Relaxed crystal structures

HfTiSe4 (P2/m), relaxed in HSE06+D3:
{"group": "P2/m", "cell": {"a": 5.883, "b": 3.604, "c": 6.234, "beta": 89.99}, "sites": [["Hf", "1a", 0, 0, 0], ["Ti", "1f", 0, 0.5, 0.5], ["Se", "2m", 0.2579, 0, 0.3443], ["Se", "2n", 0.2664, 0.5, 0.8224]]}

Na2HfSe3 (C2/m), relaxed in HSE06+D3:
{"group": "C2/m", "cell": {"a": 6.785, "b": 11.766, "c": 7.051, "beta": 108.82}, "sites": [["Hf", "4g", 0, 0.1688, 0], ["Na", "2b", 0, 0.5, 0], ["Na", "2c", 0, 0, 0.5], ["Na", "4h", 0, 0.6563, 0.5], ["Se", "4i", 0.2191, 0, 0.2259], ["Se", "8j", 0.2559, 0.3214, 0.2296]]}

Cu4TiSe4 (P-43m), relaxed in HSE06+D3:
{"group": "P-43m", "cell": {"a": 5.549}, "sites": [["Ti", "1a", 0, 0, 0], ["Cu", "3d", 0.5, 0, 0], ["Cu", "1b", 0.5, 0.5, 0.5], ["Se", "4e", 0.2493, 0.2493, 0.2493]]}

Na2TiSe3 (C2/m), relaxed in HSE06+D3:
{"group": "C2/m", "cell": {"a": 6.597, "b": 11.453, "c": 6.989, "beta": 108.52}, "sites": [["Ti", "4g", 0, 0.1711, 0], ["Na", "2b", 0, 0.5, 0], ["Na", "2c", 0, 0, 0.5], ["Na", "4h", 0, 0.6514, 0.5], ["Se", "4i", 0.2054, 0, 0.2138], ["Se", "8j", 0.258, 0.3163, 0.2214]]}

Hf2SeS5 (Pm), relaxed in HSE06+D3:
{"group": "Pm", "cell": {"a": 5.13, "b": 3.59, "c": 8.844, "beta": 97.16}, "sites": [["Hf", "1a", 0.285, 0, 0.668], ["Hf", "1b", 0.7156, 0.5, 0.3431], ["Se", "1b", 0.2369, 0.5, 0.4445], ["S", "1b", 0.5283, 0.5, 0.8375], ["S", "1b", 0.1254, 0.5, 0.8434], ["S", "1a", 0.7619, 0, 0.5582], ["S", "1a", 0.4736, 0, 0.1707], ["S", "1a", 0.8755, 0, 0.1661]]}

BaHfSe3 (P63/mmc), relaxed in HSE06+D3:
{"group": "P6_3/mmc", "cell": {"a": 7.048, "c": 6.266}, "sites": [["Hf", "2a", 0, 0, 0], ["Ba", "2d", "1/3", "2/3", 0.75], ["Se", "6h", 0.1741, 0.3482, 0.25]]}

HfSeS2 (Pm), relaxed in HSE06+D3:
{"group": "Pm", "cell": {"a": 5.14, "b": 3.61, "c": 8.919, "beta": 97.24}, "sites": [["Hf", "1a", 0.285, 0, 0.668], ["Hf", "1b", 0.7136, 0.5, 0.346], ["Se", "1b", 0.2355, 0.5, 0.4475], ["S", "1b", 0.5273, 0.5, 0.836], ["S", "1b", 0.1249, 0.5, 0.8408], ["S", "1a", 0.7619, 0, 0.5587], ["S", "1a", 0.4607, 0, 0.1825], ["Se", "1a", 0.8807, 0, 0.1513]]}
